Relaxed structures: P-4m2 AlInP2(112) [zincblende (110)] on P-3m1 ZrSe2(0001)

3 cells of AlInP2(112) on 11 of ZrSe2(0001), with [20-1] along [5-4-10]; the film is strained by +3.6% and −2.6% in the plane and +0.3% along its normal. The learned potential PET-MAD placed the film on the substrate, for up to three pairs of terminations. DFT then relaxed up to 6 Å on each side of the interface, with the rest of the substrate held and the rest of the film rigid, and the same atoms of each slab alone.

The interface (27 Al, 27 In, 54 P, 88 Se and 44 Zr atoms), relaxed in r2SCAN+rVV10:
240
Lattice="-1.898 9.862 0 -13.2856 -3.2873 0 0 0 56" pbc="T T F"
Se -11.386 -2.192 7.474
Se -13.284 1.095 7.474
Se -9.488 1.095 7.474
Se -5.692 1.095 7.474
Se -1.897 1.095 7.474
Se -11.386 4.383 7.474
Se -7.59 4.383 7.474
Se -3.795 4.383 7.474
Se -9.488 7.67 7.474
Se -5.692 7.67 7.474
Se -1.897 7.67 7.474
Zr -11.393 -0.009 9.037
Zr -7.597 -0.009 9.037
Zr -3.801 -0.009 9.037
Zr -13.291 3.279 9.037
Zr -9.495 3.279 9.037
Zr -5.699 3.279 9.037
Zr -1.903 3.279 9.037
Zr -11.393 6.566 9.037
Zr -7.597 6.566 9.037
Zr -3.801 6.566 9.037
Zr -1.903 9.853 9.037
Se -13.287 -1.094 10.594
Se -9.491 -1.095 10.594
Se -5.695 -1.095 10.594
Se -11.389 2.193 10.594
Se -7.593 2.193 10.594
Se -3.797 2.193 10.594
Se -13.287 5.48 10.594
Se -9.491 5.48 10.594
Se -5.695 5.48 10.594
Se -1.899 5.48 10.594
Se -3.797 8.768 10.594
Se -11.388 -2.192 13.613
Se -13.286 1.096 13.613
Se -9.49 1.096 13.613
Se -5.694 1.096 13.613
Se -1.898 1.096 13.613
Se -11.388 4.383 13.613
Se -7.592 4.383 13.613
Se -3.796 4.383 13.613
Se -9.49 7.67 13.613
Se -5.694 7.67 13.613
Se -1.898 7.67 13.613
Zr -11.388 0 15.18
Zr -7.592 0 15.18
Zr -3.796 0 15.18
Zr 0 0 15.18
Zr -13.286 3.287 15.18
Zr -9.49 3.287 15.18
Zr -5.694 3.287 15.18
Zr -1.898 3.287 15.18
Zr -11.388 6.575 15.18
Zr -7.592 6.575 15.18
Zr -3.796 6.575 15.18
Se -13.286 -1.096 16.748
Se -9.49 -1.096 16.748
Se -5.694 -1.096 16.748
Se -11.388 2.192 16.748
Se -7.592 2.192 16.748
Se -3.796 2.192 16.748
Se -13.286 5.479 16.748
Se -9.49 5.479 16.748
Se -5.694 5.479 16.748
Se -1.898 5.479 16.748
Se -3.796 8.766 16.748
Se -11.388 -2.192 19.805
Se -13.286 1.096 19.805
Se -9.49 1.096 19.805
Se -5.694 1.096 19.805
Se -1.898 1.096 19.805
Se -11.388 4.383 19.805
Se -7.592 4.383 19.805
Se -3.796 4.383 19.805
Se -9.49 7.67 19.805
Se -5.694 7.67 19.805
Se -1.898 7.67 19.805
Zr -11.388 0 21.372
Zr -7.592 0 21.372
Zr -3.796 0 21.372
Zr 0 0 21.372
Zr -13.286 3.287 21.372
Zr -9.49 3.287 21.372
Zr -5.694 3.287 21.372
Zr -1.898 3.287 21.372
Zr -11.388 6.575 21.372
Zr -7.592 6.575 21.372
Zr -3.796 6.575 21.372
Se -13.286 -1.096 22.94
Se -9.49 -1.096 22.94
Se -5.694 -1.096 22.94
Se -11.388 2.192 22.94
Se -7.592 2.192 22.94
Se -3.796 2.192 22.94
Se -13.286 5.479 22.94
Se -9.49 5.479 22.94
Se -5.694 5.479 22.94
Se -1.898 5.479 22.94
Se -3.796 8.766 22.94
Se -13.28 1.081 25.928
Se -5.705 1.096 25.928
Se -1.876 1.067 25.928
Se -11.398 4.378 25.929
Se -7.587 4.363 25.929
Se -3.8 4.392 25.939
Se -5.678 7.649 25.922
Se -9.509 7.678 25.926
Se -11.391 -2.188 25.964
Se -9.497 1.088 25.952
Se -1.903 7.674 25.956
Zr -11.397 0.011 27.522
Zr -7.582 0.005 27.497
Zr -3.801 -0.013 27.473
Zr -13.284 3.274 27.488
Zr -9.499 3.298 27.499
Zr -5.684 3.285 27.505
Zr -1.904 3.263 27.468
Zr -15.179 6.575 27.535
Zr -11.382 6.563 27.5
Zr -7.606 6.571 27.463
Zr -3.793 6.575 27.518
Se -5.695 -1.115 29.024
Se -3.798 2.171 29.018
Se -9.485 5.475 29.037
Se -13.297 -1.094 29.087
Se -9.471 -1.092 29.089
Se -11.393 2.196 29.068
Se -7.586 2.197 29.087
Se -13.274 5.465 29.069
Se -5.701 5.48 29.08
Se -1.891 5.451 29.052
Se -3.808 8.761 29.092
P -11.317 -2.29 31.973
P -3.021 3.197 31.989
P -8.07 5.37 31.986
P -4.694 -0.331 32.11
P -9.79 1.849 32.106
P -1.594 7.347 32.105
In -9.476 -0.636 32.453
In -1.231 4.888 32.525
In -6.261 7.052 32.5
Al -7.896 3.119 32.618
Al -12.999 5.34 32.64
Al -2.83 0.962 32.67
In -12.46 -1.618 34.14
P -6.295 2.356 34.135
In -4.231 3.856 34.132
P -11.37 4.554 34.123
In -9.299 6.043 34.113
Al -5.812 -0.003 34.168
P -1.237 0.174 34.169
Al -10.871 2.194 34.175
Al -2.65 7.679 34.188
P -7.828 -1.291 34.258
P -12.879 0.907 34.304
P -4.653 6.38 34.311
P -4.583 -0.639 36.129
P -9.633 1.555 36.129
P -1.406 7.038 36.135
Al -9.131 -0.811 36.222
In -7.573 3.058 36.24
Al -0.916 4.674 36.24
In -12.629 5.253 36.24
Al -5.987 6.86 36.241
P -11.16 -2.086 36.29
In -2.527 0.869 36.257
P -2.943 3.393 36.293
P -8.013 5.58 36.281
Al -12.455 -1.622 38.236
P -7.892 -1.453 38.15
In -5.823 0.03 38.237
P -12.953 0.739 38.15
In -10.884 2.221 38.237
Al -4.23 3.857 38.236
Al -9.291 6.048 38.236
P -4.729 6.218 38.15
In -2.659 7.7 38.237
P -1.175 0.362 38.323
P -6.236 2.553 38.323
P -11.297 4.745 38.323
P -11.209 -2.264 40.162
In -9.14 -0.781 40.249
Al -2.486 0.854 40.248
Al -7.547 3.045 40.248
P -2.985 3.215 40.162
In -0.915 4.698 40.249
Al -12.608 5.237 40.248
P -8.046 5.407 40.162
In -5.976 6.889 40.249
P -4.492 -0.449 40.335
P -9.553 1.742 40.335
P -14.614 3.934 40.335
P -1.24 0.213 42.174
P -6.301 2.404 42.174
P -11.363 4.596 42.174
In -12.457 -1.592 42.261
P -7.809 -1.26 42.347
Al -5.803 0.043 42.26
P -12.87 0.931 42.347
Al -10.864 2.234 42.26
In -4.232 3.886 42.261
In -9.293 6.078 42.261
P -4.646 6.41 42.347
Al -2.64 7.713 42.26
P -4.593 -0.597 44.207
In -2.523 0.887 44.234
P -9.654 1.595 44.207
In -7.584 3.079 44.234
In -12.645 5.27 44.234
P -1.43 7.074 44.207
Al -9.126 -0.766 44.256
Al -14.187 1.425 44.256
Al -5.962 6.904 44.256
P -11.146 -2.063 44.379
P -2.921 3.416 44.379
P -7.982 5.608 44.379
P -7.865 -1.421 46.185
P -12.926 0.771 46.185
P -4.702 6.25 46.185
Al -12.457 -1.59 46.344
P -1.175 0.404 46.344
P -6.237 2.596 46.344
Al -4.232 3.889 46.344
P -11.298 4.787 46.344
Al -9.294 6.08 46.344
In -5.806 0.074 46.371
In -10.867 2.266 46.371
In -2.642 7.745 46.371
Al -2.834 1.077 47.849
Al -7.895 3.268 47.849
Al -12.956 5.46 47.849
In -9.496 -0.613 47.913
In -1.272 4.865 47.913
In -6.333 7.057 47.913
P -11.434 -2.152 48.407
P -3.21 3.327 48.407
P -8.271 5.518 48.407
P -4.545 -0.36 48.559
P -9.606 1.831 48.559
P -14.667 4.023 48.559

The strained slab of P-4m2 AlInP2(112) [zincblende (110)] alone (27 Al, 27 In and 54 P atoms), relaxed in r2SCAN+rVV10:
108
Lattice="-1.898 9.862 0 -13.2856 -3.2873 0 0 0 30.24" pbc="T T F"
P -11.286 -2.29 6.799
P -3.062 3.189 6.799
P -8.123 5.381 6.799
P -4.745 -0.346 6.951
P -9.806 1.846 6.951
P -1.582 7.325 6.951
In -9.497 -0.62 7.427
In -1.273 4.859 7.427
In -6.334 7.051 7.427
Al -2.885 0.96 7.525
Al -7.946 3.152 7.525
Al -13.007 5.344 7.524
In -12.47 -1.631 8.971
Al -5.822 0.006 9.029
P -1.259 0.174 9.013
Al -10.883 2.198 9.029
P -6.321 2.365 9.012
In -4.245 3.848 8.971
P -11.382 4.557 9.013
In -9.307 6.04 8.971
Al -2.659 7.677 9.029
P -7.826 -1.295 9.181
P -12.887 0.896 9.181
P -4.663 6.375 9.181
P -4.586 -0.633 10.996
P -9.647 1.559 10.996
P -1.422 7.038 10.996
P -11.182 -2.086 11.149
Al -9.151 -0.808 11.113
In -2.523 0.869 11.121
In -7.584 3.061 11.121
P -2.957 3.392 11.149
Al -0.926 4.671 11.113
In -12.645 5.253 11.121
P -8.019 5.584 11.149
Al -5.988 6.863 11.113
P -7.895 -1.453 13.02
P -12.956 0.738 13.02
P -4.732 6.217 13.02
Al -12.458 -1.623 13.106
In -5.826 0.029 13.107
In -10.887 2.221 13.107
Al -4.233 3.856 13.106
Al -9.294 6.047 13.106
In -2.663 7.699 13.107
P -1.178 0.361 13.193
P -6.239 2.553 13.193
P -11.3 4.744 13.193
P -11.212 -2.264 15.032
P -2.988 3.214 15.032
P -8.049 5.406 15.032
In -9.143 -0.782 15.119
Al -2.489 0.853 15.118
Al -7.55 3.045 15.118
In -0.918 4.697 15.119
Al -12.611 5.236 15.118
In -5.979 6.888 15.119
P -4.495 -0.45 15.205
P -9.556 1.741 15.205
P -14.617 3.933 15.205
P -1.243 0.212 17.044
P -6.305 2.403 17.044
P -11.366 4.595 17.044
In -12.46 -1.593 17.131
Al -5.806 0.042 17.13
Al -10.867 2.234 17.13
In -4.235 3.886 17.131
In -9.296 6.077 17.131
Al -2.643 7.712 17.13
P -7.812 -1.261 17.217
P -12.873 0.93 17.217
P -4.649 6.409 17.217
Al -9.129 -0.767 19.126
P -4.596 -0.598 19.077
In -2.526 0.886 19.104
Al -14.19 1.424 19.126
P -9.658 1.594 19.077
In -7.587 3.078 19.104
In -12.649 5.269 19.104
Al -5.965 6.903 19.126
P -1.433 7.073 19.077
P -11.149 -2.064 19.249
P -2.924 3.415 19.249
P -7.985 5.607 19.249
P -7.868 -1.422 21.055
P -12.929 0.77 21.055
P -4.705 6.249 21.055
Al -12.46 -1.591 21.215
In -5.809 0.074 21.241
P -1.178 0.403 21.214
In -10.87 2.265 21.241
P -6.24 2.595 21.214
Al -4.236 3.888 21.215
P -11.301 4.786 21.214
Al -9.297 6.08 21.215
In -2.646 7.744 21.241
Al -2.837 1.076 22.719
Al -7.898 3.267 22.719
Al -12.959 5.459 22.719
In -9.499 -0.614 22.783
In -1.275 4.865 22.783
In -6.336 7.056 22.783
P -11.438 -2.153 23.277
P -3.213 3.326 23.277
P -8.274 5.517 23.277
P -4.548 -0.361 23.429
P -9.609 1.83 23.429
P -14.67 4.022 23.429
